Relaxed structures from a DFT study of gaseous Ir(EtCp)(C2H4); name: (ethylcyclopentadienyl)(ethylene)iridium

They can include metastable forms and fragments. An ion may have rearranged or come apart. Learned potentials proposed many of the starting structures.

The neutral form of Ir(EtCp)(C2H4) (9 C, 13 H and 1 Ir atoms, singlet), relaxed in ωB97X-D3(BJ):
23
pbc="F F F"
Ir 0.564 -0.384 -1.068
C 0.092 1.652 -0.455
C 0.515 0.777 0.648
C -0.278 0.46 1.887
C -1.766 0.216 1.644
C 1.924 0.483 0.463
C 2.282 1.005 -0.799
C 1.176 1.769 -1.344
H -0.89 2.108 -0.568
H -0.147 1.301 2.591
H 0.175 -0.421 2.367
H -2.287 0.02 2.594
H -1.918 -0.648 0.982
H -2.249 1.088 1.174
H 2.555 -0.088 1.141
H 3.248 0.876 -1.288
H 1.183 2.307 -2.29
C -1.05 -1.529 -1.65
C -0.127 -2.317 -0.837
H -1.05 -1.729 -2.733
H -2.043 -1.247 -1.281
H 0.489 -3.067 -1.356
H -0.396 -2.632 0.179

The cation of Ir(EtCp)(C2H4) (9 C, 13 H and 1 Ir atoms, charge +1, doublet), relaxed in ωB97X-D3(BJ):
23
pbc="F F F"
Ir 0.242 -0.277 -1.254
C 0.166 1.754 -0.478
C 0.473 0.774 0.55
C -0.305 0.509 1.803
C -1.816 0.678 1.664
C 1.786 0.218 0.233
C 2.212 0.769 -0.992
C 1.198 1.691 -1.45
H -0.73 2.373 -0.521
H 0.088 1.208 2.563
H -0.052 -0.5 2.165
H -2.312 0.453 2.619
H -2.228 -0.001 0.902
H -2.089 1.708 1.389
H 2.315 -0.527 0.827
H 3.121 0.506 -1.535
H 1.238 2.257 -2.381
C 0.061 -2.348 -0.656
C -1.072 -1.942 -1.388
H 0.014 -2.442 0.434
H 0.856 -2.926 -1.141
H -2.029 -1.74 -0.895
H -1.137 -2.196 -2.458

The anion of Ir(EtCp)(C2H4) (9 C, 13 H and 1 Ir atoms, charge -1, doublet), relaxed in ωB97X-D3(BJ):
23
pbc="F F F"
Ir 0.389 -0.333 -1.05
C -0.117 1.84 -0.763
C -0.086 1.211 0.522
C -1.232 1.147 1.497
C -1.38 -0.212 2.182
C 1.26 0.755 0.746
C 2.043 1.079 -0.414
C 1.198 1.757 -1.345
H -0.988 2.325 -1.207
H -2.161 1.381 0.949
H -1.116 1.939 2.264
H -2.242 -0.226 2.873
H -0.478 -0.463 2.764
H -1.504 -0.995 1.419
H 1.627 0.255 1.643
H 3.105 0.869 -0.547
H 1.501 2.16 -2.311
C -0.6 -2.151 -1.177
C 0.741 -2.242 -1.786
H -1.472 -2.198 -1.851
H -0.796 -2.7 -0.241
H 0.797 -2.348 -2.882
H 1.512 -2.851 -1.287
